Relaxed structures from a DFT study of N on O's site next to a vacancy of O in Al2O3 (R-3c)

They can include metastable forms and reference structures, such as a clean host or a free molecule. Learned potentials proposed many of the starting structures, and made any amorphous part.

A periodic cell (Al76NO112, net moment 1 μB), relaxed in DD-r2SCAN (32.2% exact exchange):
189
Lattice="4.7188 10.8976 -4.2966 7.0782 -9.5354 -4.2966 -11.797 -1.3622 -4.2966" pbc="T T T"
O -0.723 -1.474 -11.816
O 1.638 0.11 -11.814
O -0.917 1.362 -11.813
Al 0 0.003 -10.98
Al 0.006 -2.722 -10.503
Al -2.359 1.36 -10.507
Al 2.358 1.361 -10.505
O -1.628 -5.37 -9.701
O -3.802 -4.086 -9.659
O 0.913 -4.089 -9.671
O -1.632 -2.845 -9.669
O 3.077 -2.832 -9.668
O -3.991 -1.254 -9.667
O 0.723 -1.252 -9.668
O 5.441 -1.25 -9.666
O -1.446 -0.004 -9.669
O 3.273 0 -9.668
O -3.995 1.25 -9.666
O 0.721 1.252 -9.669
O 5.444 1.253 -9.669
O -1.644 2.833 -9.668
O 3.081 2.835 -9.67
O -3.813 4.087 -9.667
O 0.912 4.087 -9.666
O -1.644 5.339 -9.664
Al -0.003 -5.453 -8.839
Al -4.736 -5.434 -8.811
Al -2.356 -1.365 -8.831
Al 2.359 -1.36 -8.827
Al 7.078 -1.358 -8.829
Al -4.715 2.718 -8.83
Al -0.005 2.725 -8.835
Al 4.718 2.723 -8.835
Al -2.362 6.81 -8.828
Al -4.731 -8.17 -8.364
Al -2.364 -4.088 -8.356
Al 2.358 -4.086 -8.354
Al -4.716 -0.009 -8.358
Al 0.002 0.001 -8.355
Al 4.717 0 -8.355
Al 9.435 0.004 -8.356
Al -2.365 4.087 -8.358
Al 2.357 4.084 -8.357
Al -4.717 8.178 -8.357
O -0.913 -9.538 -7.514
O -3.082 -8.281 -7.522
O -5.45 -6.698 -7.503
O -0.722 -6.698 -7.515
O 1.444 -5.453 -7.526
O -3.272 -5.444 -7.513
O -5.446 -4.195 -7.514
O -0.725 -4.201 -7.529
O 3.99 -4.194 -7.518
O -3.077 -2.616 -7.518
O 1.635 -2.615 -7.52
O 6.354 -2.609 -7.515
O -5.62 -1.372 -7.518
O -0.913 -1.364 -7.521
O 3.805 -1.362 -7.518
O 8.525 -1.353 -7.516
O -3.082 -0.112 -7.519
O 1.639 -0.11 -7.52
O 6.355 -0.109 -7.52
O -5.447 1.468 -7.516
O -0.73 1.472 -7.526
O 3.999 1.472 -7.528
O 8.714 1.474 -7.52
O -3.28 2.723 -7.52
O 1.442 2.725 -7.524
O 6.166 2.727 -7.517
O -5.446 3.979 -7.524
O -0.734 3.976 -7.531
O 4 3.979 -7.53
O 8.711 3.976 -7.518
O -7.79 5.555 -7.524
O -3.087 5.56 -7.52
O 1.638 5.558 -7.514
O -5.632 6.813 -7.523
O -0.918 6.812 -7.52
O -3.082 8.064 -7.519
Al -7.083 -6.813 -6.682
Al -2.364 -6.81 -6.681
Al 2.364 -6.808 -6.683
Al -4.711 -2.728 -6.679
Al 0.001 -2.727 -6.685
Al 4.715 -2.725 -6.681
Al 9.444 -2.721 -6.689
Al -2.362 1.358 -6.682
Al 2.363 1.366 -6.672
Al 7.08 1.36 -6.684
Al -0.014 5.449 -6.69
Al 4.718 5.442 -6.704
Al -4.718 5.453 -6.679
Al -2.358 9.534 -6.679
Al -7.044 1.3 -6.623
Al 2.362 -9.536 -6.204
Al -4.725 -5.452 -6.2
Al -0.002 -5.451 -6.21
Al 4.731 -5.455 -6.206
Al -7.072 -1.384 -6.208
Al -2.355 -1.363 -6.205
Al 2.359 -1.354 -6.203
Al 7.08 -1.364 -6.206
Al -9.531 2.697 -6.163
Al -4.712 2.727 -6.209
Al -0.011 2.716 -6.218
Al 4.726 2.72 -6.216
Al -2.364 6.815 -6.205
Al 2.354 6.805 -6.198
Al 7.082 6.815 -6.215
O 3.082 -8.064 -5.371
O 0.915 -6.812 -5.374
O 5.629 -6.816 -5.373
O -1.637 -5.559 -5.37
O 3.083 -5.559 -5.373
O -8.717 -3.975 -5.372
O -3.997 -3.98 -5.367
O 0.72 -3.98 -5.373
O 5.434 -3.971 -5.365
O -6.161 -2.73 -5.367
O -1.445 -2.729 -5.37
O 3.269 -2.72 -5.369
O -8.711 -1.469 -5.372
O -3.991 -1.477 -5.367
O 0.721 -1.475 -5.373
O 5.442 -1.472 -5.369
O -6.345 0.092 -5.357
O -1.635 0.11 -5.372
O 3.087 0.116 -5.366
O -3.807 1.36 -5.372
O 0.913 1.36 -5.393
O 5.641 1.36 -5.374
O -6.355 2.612 -5.389
O -1.642 2.615 -5.374
O 3.111 2.629 -5.403
O -3.998 4.198 -5.373
O 0.679 4.217 -5.411
O 5.438 4.198 -5.358
O -1.458 5.46 -5.371
O 0.717 6.707 -5.373
O 5.438 6.71 -5.382
O 3.082 8.277 -5.367
O 0.915 9.536 -5.37
O 7.761 -5.538 -5.321
O -8.487 1.38 -5.348
O 3.273 5.417 -5.341
Al 2.261 4.048 -4.576
Al 4.722 -8.171 -4.54
Al -2.361 -4.089 -4.531
Al 2.359 -4.087 -4.541
Al -9.44 0.003 -4.538
Al -4.708 -0.005 -4.527
Al 0.012 0.007 -4.537
Al 4.721 0.001 -4.537
Al -2.359 4.092 -4.532
Al 4.719 8.193 -4.537
Al 2.362 -6.813 -4.063
Al -4.718 -2.726 -4.055
Al -0.002 -2.721 -4.059
Al 4.713 -2.723 -4.059
Al -2.353 1.364 -4.058
Al -0.002 5.46 -4.055
Al 4.753 5.499 -4.109
Al -7.079 1.361 -4.031
Al 2.37 1.393 -4.023
O 1.636 -5.342 -3.224
O -0.916 -4.091 -3.215
O 3.801 -4.087 -3.222
O -3.081 -2.837 -3.22
O 1.635 -2.839 -3.224
O -5.438 -1.253 -3.219
O -0.724 -1.255 -3.222
O 3.997 -1.255 -3.219
O -3.271 0.001 -3.222
O 1.446 -0.013 -3.228
O -0.721 1.248 -3.227
O 4.037 1.243 -3.219
O -5.439 1.254 -3.222
O -3.082 2.835 -3.226
N 1.736 2.895 -3.213
O -0.921 4.101 -3.223
O 1.658 5.385 -3.237
Al -2.356 -1.363 -2.386
Al 2.355 -1.361 -2.391
Al 0.052 2.731 -2.433
Al 0.003 0.011 -1.915
O 0.915 -1.357 -1.075
O -1.635 -0.114 -1.074
O 0.72 1.47 -1.058

A periodic cell (Al76NO112, charge -1), relaxed in DD-r2SCAN (32.2% exact exchange):
189
Lattice="4.7188 10.8976 -4.2966 7.0782 -9.5354 -4.2966 -11.797 -1.3622 -4.2966" pbc="T T T"
O -0.721 -1.478 -11.812
O 1.637 0.108 -11.812
O -0.917 1.363 -11.811
Al 0 -0.001 -10.982
Al 0.001 -2.727 -10.506
Al -2.357 1.363 -10.506
Al 2.359 1.363 -10.511
O -1.645 -5.349 -9.672
O -3.81 -4.077 -9.654
O 0.912 -4.087 -9.666
O -1.635 -2.835 -9.663
O 3.078 -2.832 -9.669
O -3.992 -1.252 -9.667
O 0.722 -1.254 -9.667
O 5.44 -1.251 -9.668
O -1.445 -0.002 -9.667
O 3.273 -0.001 -9.671
O -3.991 1.252 -9.668
O 0.723 1.251 -9.668
O 5.444 1.252 -9.672
O -1.637 2.835 -9.668
O 3.083 2.834 -9.67
O -3.802 4.087 -9.667
O 0.914 4.087 -9.666
O -1.639 5.343 -9.664
Al -0.009 -5.453 -8.836
Al -4.729 -5.44 -8.819
Al -2.359 -1.362 -8.829
Al 2.359 -1.361 -8.829
Al 7.079 -1.361 -8.829
Al -4.719 2.726 -8.829
Al 0 2.725 -8.83
Al 4.719 2.723 -8.834
Al -2.361 6.818 -8.834
Al -4.725 -8.168 -8.369
Al -2.363 -4.089 -8.355
Al 2.356 -4.088 -8.356
Al -4.72 0.002 -8.353
Al 0.002 0.001 -8.355
Al 4.719 -0.002 -8.359
Al 9.443 -0.003 -8.355
Al -2.361 4.088 -8.356
Al 2.364 4.085 -8.353
Al -4.726 8.176 -8.359
O -0.913 -9.535 -7.519
O -3.085 -8.282 -7.516
O -5.45 -6.698 -7.506
O -0.719 -6.699 -7.515
O -3.275 -5.442 -7.506
O 1.445 -5.446 -7.515
O -5.446 -4.194 -7.514
O -0.725 -4.196 -7.52
O 3.986 -4.193 -7.516
O -3.081 -2.614 -7.515
O 1.635 -2.615 -7.519
O 6.353 -2.61 -7.518
O -5.621 -1.365 -7.522
O -0.912 -1.363 -7.518
O 3.805 -1.364 -7.521
O 8.523 -1.353 -7.513
O -3.08 -0.111 -7.519
O 1.64 -0.113 -7.524
O 6.355 -0.109 -7.521
O -5.43 1.475 -7.52
O -0.726 1.472 -7.525
O 4 1.467 -7.532
O 8.716 1.471 -7.52
O -3.266 2.725 -7.518
O 1.444 2.724 -7.525
O 6.17 2.719 -7.526
O -5.43 3.973 -7.519
O -0.728 3.977 -7.527
O 4.005 3.979 -7.529
O 8.713 3.976 -7.518
O -7.796 5.551 -7.511
O -3.084 5.562 -7.521
O 1.634 5.559 -7.522
O -5.63 6.808 -7.518
O -0.917 6.814 -7.522
O -3.085 8.065 -7.522
Al -7.137 1.464 -6.756
Al -7.082 -6.81 -6.681
Al -2.358 -6.812 -6.685
Al 2.36 -6.81 -6.684
Al -4.721 -2.722 -6.68
Al 0.001 -2.727 -6.679
Al 4.716 -2.726 -6.681
Al 9.441 -2.721 -6.679
Al -2.357 1.362 -6.681
Al 2.365 1.363 -6.67
Al 7.082 1.361 -6.682
Al -4.721 5.445 -6.685
Al -0.007 5.449 -6.684
Al 4.722 5.444 -6.652
Al -2.361 9.539 -6.687
Al 2.361 -9.536 -6.211
Al -4.72 -5.451 -6.202
Al 0 -5.453 -6.209
Al 4.728 -5.454 -6.206
Al -2.358 -1.364 -6.205
Al 2.358 -1.358 -6.204
Al 7.077 -1.362 -6.205
Al -7.071 -1.328 -6.209
Al -9.496 2.699 -6.216
Al -4.717 2.721 -6.208
Al 0.002 2.722 -6.205
Al 4.725 2.72 -6.218
Al -2.364 6.813 -6.209
Al 2.359 6.796 -6.196
Al 7.069 6.808 -6.203
O 3.084 -8.065 -5.371
O 0.917 -6.813 -5.373
O 5.627 -6.816 -5.372
O -1.636 -5.559 -5.37
O 3.084 -5.56 -5.37
O -8.715 -3.976 -5.372
O -3.999 -3.976 -5.367
O 0.721 -3.981 -5.369
O 5.434 -3.971 -5.366
O -6.166 -2.716 -5.372
O -1.447 -2.73 -5.369
O 3.268 -2.723 -5.369
O -8.716 -1.466 -5.375
O -3.993 -1.473 -5.368
O 0.719 -1.479 -5.372
O 5.439 -1.469 -5.37
O -6.345 0.118 -5.364
O -1.635 0.106 -5.372
O 3.083 0.106 -5.371
O 0.907 1.345 -5.399
O -3.799 1.362 -5.37
O 5.641 1.359 -5.378
O -6.341 2.627 -5.363
O -1.635 2.614 -5.369
O 3.104 2.611 -5.414
O -3.993 4.198 -5.37
O 0.699 4.22 -5.403
O 5.453 4.183 -5.38
O 3.262 5.418 -5.359
O -1.456 5.457 -5.372
O 0.716 6.709 -5.376
O 5.441 6.686 -5.374
O 3.081 8.272 -5.364
O 0.914 9.535 -5.371
O 7.774 -5.539 -5.327
O -8.502 1.384 -5.346
Al 4.722 -8.174 -4.538
Al -2.36 -4.09 -4.527
Al 2.359 -4.09 -4.531
Al -9.438 0.011 -4.545
Al -4.722 0.003 -4.538
Al 0.007 0.002 -4.532
Al 4.714 0.008 -4.533
Al 2.312 4.037 -4.53
Al -2.358 4.091 -4.531
Al 4.724 8.138 -4.534
Al 2.36 -6.812 -4.06
Al -4.719 -2.723 -4.058
Al -0.002 -2.73 -4.053
Al 4.713 -2.719 -4.057
Al -7.072 1.36 -4.083
Al -2.358 1.359 -4.056
Al 0.006 5.449 -4.056
Al 2.354 1.391 -4.021
Al 4.659 5.337 -3.977
O 1.638 -5.342 -3.222
O -0.915 -4.094 -3.214
O 3.803 -4.085 -3.221
O -3.083 -2.837 -3.221
O 1.637 -2.839 -3.223
O -5.441 -1.254 -3.22
O -0.728 -1.264 -3.22
O 3.998 -1.249 -3.221
O -3.274 -0.004 -3.222
O 1.44 -0.024 -3.226
O -0.734 1.235 -3.22
O -5.439 1.253 -3.221
O 4.027 1.253 -3.231
O -3.085 2.833 -3.224
N 1.682 2.87 -3.22
O -0.934 4.102 -3.221
O 1.641 5.393 -3.226
Al -2.358 -1.368 -2.384
Al 2.362 -1.363 -2.388
Al 0.042 2.726 -2.43
Al 0.003 0 -1.908
O 0.912 -1.373 -1.069
O -1.637 -0.119 -1.071
O 0.711 1.459 -1.048

A periodic cell (Al76NO112, charge +1), relaxed in r2SCAN:
189
Lattice="4.7594 10.9914 -4.332 7.1392 -9.6175 -4.332 -11.8986 -1.3739 -4.332" pbc="T T T"
O -0.724 -1.488 -11.907
O 1.654 0.118 -11.915
O -0.914 1.38 -11.909
Al 0.008 0.004 -11.073
Al -0.011 -2.744 -10.578
Al -2.376 1.372 -10.574
Al 2.382 1.401 -10.601
O -1.72 -5.366 -9.797
O 3.116 -2.784 -9.809
O 5.49 -1.254 -9.752
O 3.309 0.03 -9.756
O -3.839 4.122 -9.751
O -1.651 5.386 -9.755
O 0.94 -4.153 -9.68
O -3.856 -4.109 -9.745
O -1.658 -2.853 -9.746
O -4.033 -1.26 -9.741
O 0.73 -1.262 -9.746
O -1.453 0.003 -9.742
O -4.028 1.266 -9.744
O 0.733 1.265 -9.749
O 5.498 1.264 -9.745
O -1.652 2.86 -9.746
O 3.116 2.872 -9.744
O 0.919 4.117 -9.749
Al -0.147 -5.524 -8.99
Al -4.763 -5.49 -8.906
Al -2.382 -1.365 -8.903
Al 7.136 -1.384 -8.897
Al 2.377 -1.293 -8.918
Al -4.762 2.747 -8.911
Al 4.756 2.74 -8.903
Al 0.003 2.753 -8.912
Al -2.379 6.874 -8.927
Al 2.498 -3.925 -8.578
Al -4.747 -8.236 -8.422
Al -2.394 -4.097 -8.417
Al -4.764 0.002 -8.415
Al -0.012 0.011 -8.421
Al 4.772 0.006 -8.424
Al 9.522 -0.009 -8.412
Al -2.374 4.12 -8.43
Al 2.361 4.124 -8.425
Al -4.759 8.257 -8.43
O -0.914 -9.614 -7.59
O -3.091 -8.341 -7.592
O -5.485 -6.757 -7.587
N -0.557 -6.664 -7.565
O -3.297 -5.483 -7.584
O -5.493 -4.233 -7.582
O -0.704 -4.187 -7.605
O 3.994 -4.225 -7.593
O -3.111 -2.627 -7.573
O 1.669 -2.645 -7.599
O 6.397 -2.64 -7.582
O -5.684 -1.371 -7.577
O -0.92 -1.364 -7.578
O 3.835 -1.369 -7.593
O 8.591 -1.377 -7.579
O -3.11 -0.107 -7.58
O 1.647 -0.11 -7.584
O 6.413 -0.112 -7.578
O -5.487 1.491 -7.585
O -0.734 1.491 -7.58
O 4.031 1.485 -7.581
O 8.804 1.478 -7.562
O 1.454 2.747 -7.579
O 6.215 2.739 -7.564
O -3.304 2.762 -7.568
O -5.488 4.016 -7.591
O -0.734 4.011 -7.581
O 4.033 4.014 -7.59
O 8.793 4.014 -7.58
O -7.862 5.603 -7.563
O -3.108 5.605 -7.588
O 1.642 5.61 -7.561
O -5.686 6.869 -7.576
O -0.923 6.868 -7.586
O -3.104 8.138 -7.599
Al -2.317 -6.854 -6.788
Al 0.005 -2.746 -6.757
Al 9.497 -2.748 -6.751
Al -4.76 5.493 -6.813
Al -2.39 9.627 -6.75
Al -7.13 -6.865 -6.74
Al -4.766 -2.747 -6.739
Al 4.759 -2.735 -6.73
Al -7.139 1.381 -6.732
Al -2.382 1.373 -6.742
Al 2.379 1.38 -6.739
Al 7.145 1.367 -6.727
Al -0.004 5.49 -6.74
Al 4.749 5.497 -6.736
Al 2.489 -7.069 -6.58
Al -4.745 -5.503 -6.255
Al 4.767 -5.494 -6.257
Al -7.138 -1.361 -6.252
Al -2.376 -1.377 -6.254
Al 2.387 -1.37 -6.254
Al -9.545 2.733 -6.281
Al -4.754 2.747 -6.266
Al -0.004 2.744 -6.26
Al -2.354 6.89 -6.288
Al 7.135 6.867 -6.261
Al 2.388 -9.695 -6.249
Al -0.126 -5.529 -6.156
Al 7.132 -1.368 -6.249
Al 4.757 2.745 -6.25
Al 2.369 6.865 -6.246
O 3.086 -5.626 -5.475
O 0.759 -4.07 -5.49
O 3.133 -8.212 -5.356
O 0.98 -6.865 -5.394
O 5.668 -6.876 -5.417
O -1.708 -5.586 -5.358
O 7.853 -5.605 -5.425
O -8.793 -4.014 -5.424
O -4.038 -4.005 -5.411
O 5.478 -4.011 -5.423
O -1.447 -2.755 -5.409
O 3.298 -2.753 -5.424
O -6.219 -2.74 -5.418
O -8.79 -1.482 -5.421
O -4.026 -1.485 -5.411
O 0.734 -1.506 -5.424
O 5.48 -1.483 -5.416
O -6.402 0.128 -5.406
O -1.647 0.108 -5.414
O 3.108 0.113 -5.417
O -8.592 1.391 -5.43
O -3.832 1.375 -5.414
O 0.919 1.369 -5.419
O 5.681 1.374 -5.41
O -1.658 2.635 -5.409
O 3.104 2.638 -5.417
O -6.377 2.67 -5.439
O 0.712 4.229 -5.414
O 5.485 4.235 -5.418
O -4.056 4.255 -5.368
O -1.479 5.499 -5.417
O 3.298 5.497 -5.414
O 0.716 6.754 -5.412
O 5.487 6.759 -5.414
O 3.112 8.345 -5.409
O 0.934 9.591 -5.405
Al 2.38 -4.129 -4.585
Al -9.499 0.015 -4.583
Al -4.751 -0.003 -4.578
Al 0.005 -0.004 -4.576
Al 4.757 0.003 -4.569
Al -2.375 4.113 -4.575
Al 2.369 4.122 -4.583
Al 4.76 8.243 -4.573
Al 4.792 -8.263 -4.546
Al -2.404 -4.1 -4.547
Al -4.763 -2.747 -4.094
Al -0.009 -2.742 -4.089
Al 4.757 -2.745 -4.087
Al -7.109 1.41 -4.055
Al -2.376 1.356 -4.098
Al 2.379 1.375 -4.09
Al -0.012 5.495 -4.096
Al 4.75 5.493 -4.095
Al 2.372 -6.878 -4.013
O -0.916 -4.119 -3.253
O 3.833 -4.134 -3.269
O 1.646 -2.868 -3.27
O 4.028 -1.264 -3.252
O 1.456 -0.003 -3.254
O 1.637 2.858 -3.257
O -0.951 4.119 -3.251
O 3.831 4.125 -3.253
O 1.632 5.382 -3.265
O 1.649 -5.381 -3.248
O -3.111 -2.858 -3.242
O -5.487 -1.267 -3.246
O -0.722 -1.263 -3.249
O -3.288 -0.015 -3.24
O -5.435 1.251 -3.233
O -0.734 1.261 -3.248
O 4.03 1.266 -3.247
O -3.146 2.85 -3.241
Al -2.361 -1.383 -2.4
Al 2.38 -1.376 -2.416
Al -0.01 2.74 -2.407
Al 0.008 0 -1.921
O 0.926 -1.378 -1.084
O -1.638 -0.123 -1.073
O 0.732 1.49 -1.084

A periodic cell (Al76NO112, net moment 1 μB), relaxed in r2SCAN:
189
Lattice="4.7594 10.9914 -4.332 7.1392 -9.6175 -4.332 -11.8986 -1.3739 -4.332" pbc="T T T"
O -0.729 -1.487 -11.913
O 1.652 0.11 -11.911
O -0.925 1.374 -11.91
Al 0 0.003 -11.072
Al 0.005 -2.746 -10.587
Al -2.38 1.372 -10.591
Al 2.378 1.373 -10.588
O -1.642 -5.418 -9.783
O 0.921 -4.124 -9.75
O -3.835 -4.121 -9.739
O -1.646 -2.87 -9.749
O 3.104 -2.857 -9.748
O -4.026 -1.265 -9.747
O 0.729 -1.263 -9.747
O 5.487 -1.26 -9.746
O -1.458 -0.004 -9.749
O 3.301 -0.001 -9.747
O -4.03 1.261 -9.745
O 0.727 1.263 -9.748
O 5.491 1.264 -9.749
O -1.658 2.857 -9.747
O 3.108 2.86 -9.75
O -3.845 4.121 -9.747
O 0.92 4.122 -9.746
O -1.658 5.385 -9.744
Al -4.776 -5.481 -8.887
Al -0.003 -5.5 -8.914
Al -2.376 -1.377 -8.906
Al 2.379 -1.372 -8.902
Al 7.139 -1.369 -8.904
Al -4.755 2.741 -8.905
Al -0.005 2.748 -8.91
Al 4.758 2.746 -8.91
Al -2.383 6.868 -8.903
Al -4.771 -8.24 -8.432
Al -2.385 -4.122 -8.423
Al 2.378 -4.121 -8.42
Al -4.757 -0.009 -8.425
Al 0.002 0.001 -8.422
Al 4.758 0 -8.421
Al 9.516 0.004 -8.422
Al -2.385 4.122 -8.425
Al 2.377 4.119 -8.424
Al -4.757 8.247 -8.424
O -0.921 -9.621 -7.575
O -3.108 -8.353 -7.583
O -5.497 -6.756 -7.565
O -0.728 -6.755 -7.577
O -3.3 -5.491 -7.576
O 1.456 -5.5 -7.588
O -5.492 -4.232 -7.576
O -0.732 -4.237 -7.591
O 4.024 -4.231 -7.579
O -3.104 -2.638 -7.579
O 1.649 -2.638 -7.582
O 6.409 -2.631 -7.577
O -5.669 -1.384 -7.579
O -0.921 -1.376 -7.583
O 3.837 -1.374 -7.58
O 8.598 -1.365 -7.577
O -3.109 -0.113 -7.581
O 1.653 -0.111 -7.582
O 6.41 -0.11 -7.582
O -5.493 1.481 -7.578
O -0.736 1.484 -7.587
O 4.033 1.484 -7.589
O 8.789 1.487 -7.582
O -3.308 2.746 -7.581
O 1.455 2.749 -7.585
O 6.219 2.751 -7.578
O -5.492 4.013 -7.586
O -0.74 4.01 -7.592
O 4.035 4.014 -7.592
O 8.786 4.01 -7.58
O -7.858 5.604 -7.585
O -3.114 5.607 -7.582
O 1.652 5.606 -7.576
O -5.681 6.871 -7.584
O -0.926 6.871 -7.582
O -3.109 8.133 -7.581
Al 4.758 5.489 -6.762
Al -7.143 -6.872 -6.739
Al -2.385 -6.869 -6.739
Al 2.385 -6.866 -6.74
Al -4.752 -2.751 -6.737
Al 0.001 -2.75 -6.742
Al 4.756 -2.748 -6.738
Al 9.525 -2.745 -6.746
Al -7.106 1.313 -6.68
Al -2.382 1.37 -6.739
Al 2.383 1.378 -6.728
Al 7.141 1.372 -6.741
Al -4.759 5.5 -6.736
Al -0.014 5.496 -6.747
Al -2.378 9.616 -6.736
Al 2.382 -9.618 -6.253
Al -0.002 -5.499 -6.259
Al 4.772 -5.502 -6.255
Al -7.133 -1.395 -6.257
Al -2.375 -1.375 -6.254
Al 2.38 -1.366 -6.252
Al 7.141 -1.376 -6.254
Al -0.011 2.739 -6.267
Al 4.766 2.743 -6.265
Al -4.752 2.751 -6.258
Al -2.385 6.874 -6.254
Al 7.143 6.873 -6.264
Al -4.766 -5.499 -6.249
Al -9.611 2.717 -6.215
Al 2.374 6.865 -6.248
O 0.686 4.254 -5.456
O 3.109 -8.133 -5.415
O 0.923 -6.871 -5.418
O 5.678 -6.874 -5.416
O -1.651 -5.607 -5.414
O 3.11 -5.607 -5.418
O 7.83 -5.587 -5.365
O -8.792 -4.009 -5.416
O -4.031 -4.014 -5.412
O 0.727 -4.015 -5.417
O 5.481 -4.005 -5.41
O -6.214 -2.754 -5.411
O -1.457 -2.753 -5.415
O 3.298 -2.744 -5.413
O -8.786 -1.482 -5.416
O -4.025 -1.489 -5.411
O 0.728 -1.488 -5.417
O 5.489 -1.485 -5.413
O -6.4 0.094 -5.401
O -1.648 0.111 -5.416
O 3.113 0.117 -5.411
O -8.561 1.39 -5.39
O -3.84 1.372 -5.416
O 0.921 1.373 -5.437
O 5.689 1.372 -5.418
O -6.41 2.635 -5.433
O -1.656 2.638 -5.418
O 3.138 2.651 -5.446
O -4.032 4.234 -5.417
O 5.484 4.233 -5.402
O -1.471 5.506 -5.415
O 3.3 5.464 -5.387
O 0.723 6.766 -5.417
O 5.484 6.767 -5.426
O 3.109 8.349 -5.412
O 0.923 9.619 -5.415
Al 4.763 -8.241 -4.579
Al -2.381 -4.124 -4.571
Al 2.379 -4.122 -4.58
Al -9.522 0.001 -4.577
Al -4.748 -0.005 -4.567
Al 0.013 0.008 -4.577
Al 4.761 0.001 -4.577
Al -2.379 4.127 -4.571
Al 2.282 4.083 -4.612
Al 4.759 8.263 -4.576
Al 2.383 -6.872 -4.094
Al -4.758 -2.75 -4.087
Al -0.002 -2.745 -4.091
Al 4.754 -2.746 -4.09
Al -7.14 1.372 -4.061
Al -2.373 1.376 -4.089
Al 2.391 1.407 -4.052
Al -0.003 5.508 -4.087
Al 4.792 5.544 -4.141
O 1.65 -5.388 -3.25
O 1.649 -2.863 -3.25
O 1.459 -0.013 -3.254
O -0.726 1.26 -3.253
O -3.108 2.859 -3.252
O 1.671 5.432 -3.263
O -0.924 -4.126 -3.242
O 3.834 -4.122 -3.249
O -3.108 -2.861 -3.247
O -5.485 -1.264 -3.245
O -0.73 -1.266 -3.249
O 4.031 -1.265 -3.246
O -3.3 0.001 -3.249
O -5.486 1.265 -3.249
O 4.071 1.253 -3.245
N 1.751 2.92 -3.241
O -0.929 4.137 -3.249
Al 0.054 2.755 -2.455
Al -2.376 -1.375 -2.408
Al 2.375 -1.372 -2.412
Al 0.003 0.011 -1.929
O 0.923 -1.369 -1.084
O -1.65 -0.115 -1.083
O 0.726 1.483 -1.067
